Relaxed surfaces of Na3Mg2Zn2LiF12 (I41/acd)

Miller indices refer to the conventional cell with roughly a = 12.5 Å, c = 12.4 Å. A slab's termination, or an adsorbate's site, needn't be the most stable one. Unless it was free, the lattice is the bulk crystal's, which may come from another functional.

A (100) slab (96 F, 8 Li, 16 Mg, 24 Na and 16 Zn atoms), relaxed in r2SCAN with the first 64 atoms held:
160
Lattice="12.4288 0 0 0 12.5087 0 0 0 26.6209" pbc="T T F"
F 2.691 2.504 11.003
F 8.905 3.75 11.003
F 9.738 8.759 11.003
F 3.524 10.005 11.003
F 6.631 1.796 11.711
F 0.417 4.458 11.711
F 5.798 8.051 11.711
F 12.012 10.712 11.711
F 10.599 0.705 11.964
F 4.385 5.549 11.964
F 1.829 6.96 11.964
F 8.044 11.803 11.964
Mg 0 0 12.334
Mg 6.214 0 12.334
Li 1.554 3.127 12.334
Na 4.661 3.127 12.334
Li 7.768 3.127 12.334
Na 10.875 3.127 12.334
Mg 0 6.254 12.334
Mg 6.214 6.254 12.334
Na 1.554 9.382 12.334
Li 4.661 9.382 12.334
Na 7.768 9.382 12.334
Li 10.875 9.382 12.334
F 4.385 0.705 12.703
F 10.599 5.549 12.703
F 8.044 6.96 12.703
F 1.829 11.803 12.703
F 0.417 1.796 12.957
F 6.631 4.458 12.957
F 12.012 8.051 12.957
F 5.798 10.712 12.957
F 8.905 2.504 13.664
F 2.691 3.75 13.664
F 3.524 8.759 13.664
F 9.738 10.005 13.664
Zn 3.107 0 13.897
Na 9.322 0 13.865
Na 3.107 6.254 13.865
Zn 9.322 6.254 13.897
F 6.881 0.32 14.199
F 0.667 5.934 14.199
F 5.547 6.575 14.199
F 11.762 12.188 14.199
F 4.937 2.758 14.755
F 11.151 3.496 14.755
F 7.492 9.012 14.755
F 1.278 9.751 14.755
F 2.44 1.262 15.14
F 8.655 4.993 15.14
F 9.989 7.516 15.14
F 3.774 11.247 15.14
Na 0 1.595 15.461
Zn 6.214 1.564 15.461
Mg 3.107 3.127 15.461
Mg 9.322 3.127 15.461
Zn 0 4.69 15.461
Na 6.214 4.659 15.461
Na 0 7.85 15.461
Zn 6.214 7.818 15.461
Mg 3.107 9.382 15.461
Mg 9.322 9.382 15.461
Zn 0 10.945 15.461
Na 6.214 10.913 15.461
F 1.321 0.51 7.405
F 7.535 5.744 7.405
F 11.108 6.764 7.405
F 4.894 11.999 7.405
Na 9.322 0 7.563
Na 3.107 6.254 7.563
Zn 3.107 0 7.69
F 10.911 1.408 7.715
F 4.697 4.846 7.715
Zn 9.322 6.254 7.69
F 1.518 7.663 7.715
F 7.732 11.1 7.715
F 1.347 2.982 8.547
F 7.561 3.273 8.547
F 11.082 9.236 8.547
F 4.868 9.527 8.547
Zn 0.09 1.51 8.746
Zn 6.304 4.744 8.746
Zn 12.339 7.764 8.746
Zn 6.125 10.999 8.746
F 3.777 1.478 8.774
F 9.992 4.777 8.774
F 8.652 7.732 8.774
F 2.437 11.031 8.774
Mg 9.376 3.026 9.32
Mg 3.162 3.228 9.32
Mg 3.053 9.281 9.32
Mg 9.267 9.482 9.32
F 8.639 1.193 9.45
F 2.425 5.062 9.45
F 3.79 7.447 9.45
F 10.004 11.316 9.45
Na 6.191 1.716 9.514
Na 12.405 4.538 9.514
Na 6.238 7.971 9.514
Na 0.023 10.792 9.514
F 11.219 2.66 9.936
F 5.005 3.594 9.936
F 1.209 8.915 9.936
F 7.424 9.848 9.936
F 0.542 0.349 10.298
F 6.757 5.905 10.298
F 11.886 6.604 10.298
F 5.672 12.159 10.298
Na 3.107 0 10.744
Na 9.322 6.254 10.744
Zn 9.322 0 10.766
Zn 3.107 6.254 10.766
F 9.91 1.256 15.85
F 3.696 4.998 15.85
F 2.519 7.51 15.85
F 8.733 11.253 15.85
F 7.425 2.832 16.16
F 1.211 3.422 16.16
F 5.004 9.086 16.16
F 11.218 9.677 16.16
F 5.543 0.306 16.693
F 11.757 5.949 16.693
F 6.886 6.56 16.693
F 0.672 12.203 16.693
Zn 9.322 0 17.197
Zn 3.107 6.254 17.197
F 3.436 2.536 17.306
F 9.65 3.719 17.306
F 8.993 8.79 17.306
F 2.779 9.973 17.306
Na 3.107 0 17.537
Na 9.322 6.254 17.537
F 11.689 1.637 18.074
F 5.475 4.617 18.074
F 0.74 7.892 18.074
F 6.954 10.871 18.074
F 8.028 0.858 18.269
F 1.813 5.396 18.269
F 4.401 7.113 18.269
F 10.616 11.65 18.269
Na 1.367 2.936 18.442
Li 4.687 3.063 18.436
Li 10.901 3.192 18.436
Na 7.581 3.318 18.442
Na 11.062 9.19 18.442
Li 7.742 9.317 18.436
Li 1.527 9.446 18.436
Na 4.848 9.573 18.442
Mg 6.191 0.098 18.532
Mg 12.405 6.156 18.532
Mg 6.238 6.352 18.532
Mg 0.024 12.411 18.532
F 1.603 0.795 19.034
F 7.818 5.46 19.034
F 10.825 7.049 19.034
F 4.611 11.714 19.034
F 5.844 1.904 19.083
F 12.058 4.351 19.083
F 6.585 8.158 19.083
F 0.371 10.605 19.083

A (110) slab (96 F, 8 Li, 16 Mg, 24 Na and 16 Zn atoms), relaxed in r2SCAN with the first 88 atoms held:
160
Lattice="10.8098 0 0 -3.6647 10.1697 0 0 0 32.5099" pbc="T T F"
F 6.761 0.609 11.595
F 5.789 9.561 11.595
Mg 1.786 2.542 11.832
Mg 7.191 2.542 11.832
Mg -0.046 7.627 11.832
Mg 5.359 7.627 11.832
F 7.621 4.476 12.07
F 4.929 5.693 12.07
F 0.929 0.909 12.592
F 0.811 9.261 12.592
F 3.426 1.9 12.662
F -1.685 8.27 12.662
Zn 9.905 0.635 12.938
F 8.839 2.2 12.925
Na -0.946 4.462 12.916
Na 2.686 5.707 12.916
F 3.711 7.97 12.925
Zn 2.645 9.534 12.938
F 1.276 3.716 13.378
F 0.464 6.453 13.378
F 6.273 2.679 13.543
F 6.277 7.491 13.543
Na 2.702 0 14.044
Li 4.489 2.542 14.044
Na 6.275 5.085 14.044
Li -2.749 7.627 14.044
F 4.012 4.267 14.544
F 8.538 5.903 14.544
F 9.532 0.082 14.709
F 3.018 10.087 14.709
Zn 0.882 3.178 15.15
Zn 0.858 6.992 15.15
Na 8.077 1.92 15.172
F -0.951 3.651 15.162
F 2.691 6.519 15.162
Na 4.473 8.25 15.172
F 4.245 1.324 15.425
F -2.504 8.845 15.425
F 1.246 1.36 15.495
F 0.494 8.809 15.495
F 7.304 4.025 16.017
F 5.246 6.145 16.017
Mg 0 0 16.255
Mg 5.405 0 16.255
Mg -1.832 5.085 16.255
Mg 3.573 5.085 16.255
F 1.899 4.025 16.493
F -0.159 6.145 16.493
F 6.651 1.36 17.015
F 5.899 8.809 17.015
F 9.649 1.324 17.085
F 2.901 8.845 17.085
Na 2.673 1.92 17.338
F 4.454 3.651 17.348
F 8.096 6.519 17.348
Na -0.932 8.25 17.338
Zn 6.287 3.178 17.36
Zn 6.263 6.992 17.36
F 4.128 0.082 17.801
F -2.387 10.087 17.801
F -1.393 4.267 17.966
F 3.133 5.903 17.966
Na 8.107 0 18.466
Li -0.916 2.542 18.466
Na 0.87 5.085 18.466
Li 2.656 7.627 18.466
F 0.868 2.679 18.967
F 0.872 7.491 18.967
F 6.681 3.716 19.132
F 5.869 6.453 19.132
Zn 4.5 0.635 19.572
F 3.434 2.2 19.585
Na 4.459 4.462 19.594
Na 8.091 5.707 19.594
F -1.694 7.97 19.585
Zn -2.76 9.534 19.572
F 8.83 1.9 19.848
F 3.72 8.27 19.848
F 6.334 0.909 19.918
F 6.216 9.261 19.918
F 2.216 4.476 20.44
F -0.476 5.693 20.44
Mg 1.786 2.542 20.677
Mg 7.191 2.542 20.677
Mg -0.046 7.627 20.677
Mg 5.359 7.627 20.677
F 1.356 0.609 20.915
F 0.384 9.561 20.915
F -1.04 6.784 6.764
F 5.615 1.25 6.967
F 1.196 8.277 7.577
Mg 2.404 9.748 7.566
F 4.144 9.053 7.67
Na 4.7 3.041 7.759
F -1.637 9.821 7.792
F 2.533 2.79 7.862
Mg -1.759 5.503 7.901
Zn -0.632 8.238 8.166
Zn 1.527 1.387 8.489
F -0.563 4.242 8.526
Na 5.201 7.212 8.463
F 7.501 4.926 8.838
F 4.597 5.079 8.831
F -0.263 1.068 9.006
F -1.946 7.03 9.066
F 2.207 9.871 9.437
Li -0.933 2.716 9.635
Na 8.228 0.141 9.728
Na 0.925 5.013 9.989
Li 2.45 8.148 9.989
F 8.248 2.327 10.231
F -0.348 8.721 10.164
F 2.264 1.301 10.32
F 4.21 7.889 10.265
Zn 4.556 4.496 10.624
Zn 8.004 5.708 10.597
F 6.813 7.216 10.627
F 5.519 2.87 10.697
Na 4.42 0.763 10.85
Na -2.542 9.363 10.829
F 0.167 3.192 11.027
F 1.581 6.934 10.981
F 2.707 4.169 11.089
F -0.959 5.927 11.187
F 4.446 5.927 21.323
F 8.112 4.169 21.421
F 5.572 3.192 21.483
F 6.985 6.934 21.529
Na 9.825 0.763 21.66
Na 2.863 9.363 21.681
F 0.114 2.87 21.813
Zn -0.849 4.496 21.886
Zn 2.599 5.708 21.913
F 1.408 7.216 21.883
F 7.668 1.301 22.19
F -1.195 7.889 22.245
F 2.843 2.327 22.279
F 5.057 8.721 22.346
Na 6.33 5.013 22.52
Li 7.855 8.148 22.521
Na 2.823 0.141 22.782
Li 4.472 2.716 22.875
F -3.198 9.871 23.073
F 3.458 7.03 23.444
F 5.142 1.068 23.504
F 2.096 4.926 23.672
F -0.808 5.079 23.679
Zn 6.932 1.387 24.021
F 4.842 4.242 23.984
Na -0.204 7.212 24.047
Zn 4.773 8.238 24.344
F 7.938 2.79 24.648
Mg 3.646 5.503 24.609
F 3.768 9.821 24.718
Na -0.705 3.041 24.75
F -1.261 9.053 24.84
F 6.6 8.277 24.933
Mg -3.001 9.748 24.944
F 0.21 1.25 25.543
F 4.365 6.784 25.746

A (001) slab (96 F, 8 Li, 16 Mg, 24 Na and 16 Zn atoms), relaxed in r2SCAN with the first 68 atoms held:
160
Lattice="12.5087 0 0 0 12.5087 0 0 0 27.2488" pbc="T T F"
F 3.448 1.262 11.404
F 9.061 4.993 11.404
F 2.807 7.516 11.404
F 9.702 11.247 11.404
F 7.585 2.504 11.654
F 4.924 3.75 11.654
F 11.178 8.759 11.654
F 1.331 10.005 11.654
Na 1.532 0 12.071
Zn 4.691 0 12.071
Na 7.786 0 12.071
Zn 10.945 0 12.071
Mg 3.127 3.127 12.071
Mg 9.382 3.127 12.071
Zn 1.563 6.254 12.071
Na 4.723 6.254 12.071
Zn 7.818 6.254 12.071
Na 10.977 6.254 12.071
Mg 3.127 9.382 12.071
Mg 9.382 9.382 12.071
F 1.331 2.504 12.487
F 11.178 3.75 12.487
F 4.924 8.759 12.487
F 7.585 10.005 12.487
F 9.702 1.262 12.738
F 2.807 4.993 12.738
F 9.061 7.516 12.738
F 3.448 11.247 12.738
F 5.885 0.705 13.349
F 6.624 5.549 13.349
F 0.369 6.96 13.349
F 12.139 11.803 13.349
Li 0 3.127 13.624
Na 6.254 3.127 13.624
Na 0 9.382 13.624
Li 6.254 9.382 13.624
F 3.833 2.758 13.9
F 8.676 3.496 13.9
F 2.422 9.012 13.9
F 10.087 9.751 13.9
F 1.865 0.32 14.511
F 10.643 5.934 14.511
F 4.389 6.575 14.511
F 8.12 12.188 14.511
F 11.886 1.796 14.761
F 0.623 4.458 14.761
F 6.877 8.051 14.761
F 5.631 10.712 14.761
Mg 0 0 15.178
Mg 6.254 0 15.178
Zn 3.127 1.564 15.178
Na 9.382 1.595 15.178
Na 3.127 4.659 15.178
Zn 9.382 4.69 15.178
Mg 0 6.254 15.178
Mg 6.254 6.254 15.178
Zn 3.127 7.818 15.178
Na 9.382 7.85 15.178
Na 3.127 10.913 15.178
Zn 9.382 10.945 15.178
F 6.877 1.796 15.595
F 5.631 4.458 15.595
F 11.886 8.051 15.595
F 0.623 10.712 15.595
F 4.389 0.32 15.845
F 8.12 5.934 15.845
F 1.865 6.575 15.845
F 10.643 12.188 15.845
F 8.818 2.974 7.611
F 3.69 3.28 7.611
Li 6.254 9.382 7.646
F 10.247 9.196 7.705
Na 0 9.382 7.653
F 2.262 9.567 7.705
F 7.892 6.925 8.2
F 4.617 11.838 8.2
F 10.796 0.34 8.366
F 1.712 5.914 8.366
F 5.456 8.069 8.448
F 7.053 10.694 8.448
F 0.87 1.782 8.641
F 11.638 4.472 8.641
Zn 9.466 1.682 8.705
Zn 3.043 4.572 8.705
Zn 9.376 7.954 8.799
Zn 3.133 10.809 8.799
Na 3.205 1.632 9.008
Na 9.303 4.623 9.008
Na 2.969 7.769 9.031
Na 9.539 10.994 9.031
Mg 0.105 0.153 9.09
Mg 12.403 6.101 9.09
Mg 6.214 6.36 9.071
Mg 6.295 12.403 9.071
F 0.379 7.969 9.277
F 12.13 10.794 9.277
F 8.172 0.359 9.371
F 4.337 5.895 9.371
F 5.573 1.573 9.529
F 6.936 4.682 9.529
F 10.52 6.633 9.521
F 1.988 12.13 9.521
F 8.689 9.042 10.222
F 3.82 9.721 10.222
F 10.078 2.607 10.283
F 2.431 3.647 10.283
Na 0 3.127 10.373
Li 6.254 3.127 10.429
Li 0 9.382 10.527
Na 6.254 9.382 10.708
F 12.234 0.694 10.889
F 0.275 5.561 10.889
F 6.561 7.074 10.865
F 5.947 11.689 10.865
F 2.421 2.851 16.37
F 10.088 3.403 16.37
F 3.782 9.104 16.398
F 8.726 9.659 16.398
Na 0 3.127 16.671
Li 6.254 3.127 16.682
Li 0 9.382 16.816
Na 6.254 9.382 16.941
F 0.438 0.719 17.001
F 12.071 5.536 17.001
F 5.79 6.903 17.023
F 6.719 11.86 17.023
F 9.158 1.216 17.939
F 4.914 2.767 17.895
F 7.595 3.487 17.895
F 3.35 5.038 17.939
F 1.392 8.674 17.864
F 11.116 10.089 17.864
F 10.05 7.519 18.091
F 2.458 11.244 18.091
Mg 3.088 3.109 18.154
Mg 9.421 3.145 18.154
Mg 3.132 9.397 18.225
Mg 9.377 9.366 18.225
Na 1.52 6.442 18.277
Na 7.788 6.369 18.307
Na 10.989 12.321 18.277
Na 4.721 12.394 18.307
Zn 4.752 6.261 18.503
Zn 7.757 12.502 18.503
Zn 1.436 0.253 18.605
Zn 11.073 6.001 18.605
F 7.697 8.573 18.591
F 4.811 10.19 18.591
F 11.144 2.847 18.8
F 1.364 3.407 18.8
F 3.026 1.298 18.887
F 9.482 4.956 18.887
F 3.532 7.621 18.993
F 8.977 11.142 18.993
F 6.499 0.894 19.538
F 6.01 5.36 19.538
Na 6.254 3.127 19.565
F 0.062 0.549 19.796
Li 0 3.127 19.82
F 12.447 5.705 19.796

A (101) slab (96 F, 8 Li, 16 Mg, 24 Na and 16 Zn atoms), relaxed in r2SCAN with the first 82 atoms held:
160
Lattice="10.8098 0 0 -3.5725 10.2024 0 0 0 32.4568" pbc="T T F"
F 1.2 7.682 11.818
F 4.198 7.76 11.822
F 6.635 3.355 12.048
F 2.17 1.842 12.055
Zn 2.622 0.057 12.464
Na 4.413 2.582 12.464
Zn 6.241 5.159 12.464
Na 8.031 7.683 12.464
F 4.455 0.221 12.874
F 4.408 4.934 12.881
F 10.288 1.235 13.111
F 9.371 4.091 13.107
Na 8.045 1.961 13.544
Na 0.824 3.25 13.566
F 1.853 5.489 13.631
Zn 0.836 7.075 13.566
Li 4.443 8.351 13.566
F 3.379 9.869 13.698
F -2.017 9.491 13.827
F 7.258 5.901 13.868
F 6.227 8.717 13.934
F -0.997 6.829 13.97
F 5.823 1.99 14.421
F 3.087 3.276 14.525
Mg 5.313 0.065 14.669
Mg 10.718 0.065 14.669
Mg 3.526 5.167 14.669
Mg 8.931 5.167 14.669
F 3.966 7.057 14.812
F 1.23 8.343 14.916
F 0.826 1.616 15.403
F 8.05 3.505 15.367
F 9.07 0.842 15.51
F -0.205 4.432 15.469
F 3.673 0.464 15.639
F 5.2 4.844 15.706
Li 2.61 1.982 15.771
Zn 6.217 3.258 15.771
Na 6.229 7.084 15.771
Na -0.992 8.372 15.793
F 8.492 6.242 16.23
F 7.575 9.098 16.227
F 2.645 5.399 16.457
F 2.597 10.112 16.463
Zn 8.003 0.073 16.873
Na 9.831 2.65 16.873
Zn 0.812 5.175 16.873
Na 2.64 7.751 16.873
F 0.418 6.979 17.289
F 4.883 8.491 17.282
F 2.854 2.573 17.515
F 5.853 2.652 17.519
Na 4.397 0.715 17.975
Na 4.426 4.528 17.952
Li 8.015 5.816 17.975
F -0.949 9.206 18.039
Zn -2.783 9.642 17.975
F 6.231 6.318 18.106
F 8.376 1.333 18.235
F 0.448 3.969 18.276
F 8.259 4.012 18.342
F 0.417 1.251 18.378
F 3.665 6.615 18.83
F 1.547 8.773 18.933
Mg 1.694 2.632 19.077
Mg 7.099 2.632 19.077
Mg -0.092 7.734 19.077
Mg 5.313 7.734 19.077
F -1.731 6.694 19.22
F 6.961 8.852 19.324
F 5.939 1.253 19.811
F 2.971 4.013 19.776
F 2.94 1.296 19.877
F 5.822 3.931 19.919
F 4.394 9.149 20.047
F 0.765 6.261 20.114
Na 9.772 0.737 20.201
Na -1.008 4.549 20.179
Zn 2.599 5.825 20.179
Li 2.61 9.651 20.179
F 8.345 2.613 20.635
F 0.534 2.692 20.639
F 10.444 0.252 7.499
F 4.21 4.558 7.527
Na -0.677 2.409 8.046
Na 3.33 6.517 8.035
F -1.195 4.613 8.15
Zn 5.532 9.706 8.544
F 1.3 3.48 8.565
F -1.065 7.855 8.635
F 6.584 7.858 8.739
F 8.259 1.301 8.83
Na 8.159 6.195 8.849
Na -2.244 9.69 8.827
F 4.096 8.515 8.964
Li 4.522 0.713 9.111
Zn 4.921 4.041 9.158
Zn 0.283 4.99 9.239
F 2.832 1.118 9.278
F 1.48 6.497 9.334
F 6.87 4.283 9.403
F 5.563 2.101 9.607
F 4.507 5.929 9.848
F 1.26 9.35 9.814
F 0.367 1.343 10.033
Mg 0.119 7.84 10.118
Mg 7.368 2.544 10.166
Mg 1.923 2.551 10.168
Mg 5.364 7.591 10.292
F 3.546 3.586 10.531
F 9.205 3.025 10.599
F -0.86 6.08 10.62
F 6.082 9.446 10.622
F 0.903 4.103 11.079
Zn 9.713 1.117 11.248
F 6.75 6.524 11.209
F -1.291 8.869 11.191
F 7.743 1.066 11.445
Na 2.814 5.763 11.355
Li -0.928 4.452 11.481
Na 2.75 9.47 11.48
Na 4.439 2.569 20.904
F 5.737 6.956 20.853
F -0.587 8.344 20.917
Na 7.985 7.773 21.023
F -2.569 10.115 21.282
Zn 6.071 5.134 21.374
Zn 2.989 0.044 21.458
F 2.894 6.839 21.75
F 7.894 5.547 21.802
F 1.345 9.802 22.019
Na 0.504 6.715 22.184
F 9.446 0.683 22.373
F 6.086 2.629 22.443
Li 0.737 3.301 22.449
F -0.457 4.737 22.402
Zn 7.98 1.988 22.486
Na 4.616 8.839 22.504
F 3.492 1.595 22.613
F 4.773 4.986 22.769
Mg 0.392 0.117 23.076
F 6.84 8.59 23.301
F 7.085 0.481 23.432
F 2.175 4.463 23.378
Mg 5.209 0.985 23.525
Mg 8.844 5.245 23.483
Mg 3.186 6.071 23.491
F -1.351 9.581 23.519
F 0.751 1.864 23.697
F 8.364 3.397 23.788
F -1.032 6.907 23.92
F 1.616 7.181 24.053
F 4.502 7.211 24.211
Li 6.295 7.223 24.313
Zn 0.095 8.433 24.256
Na 2.694 2.555 24.425
Na 6.158 3.9 24.374
F 7.303 5.763 24.518
F 4.818 2.349 24.86
F 1.015 9.896 24.88
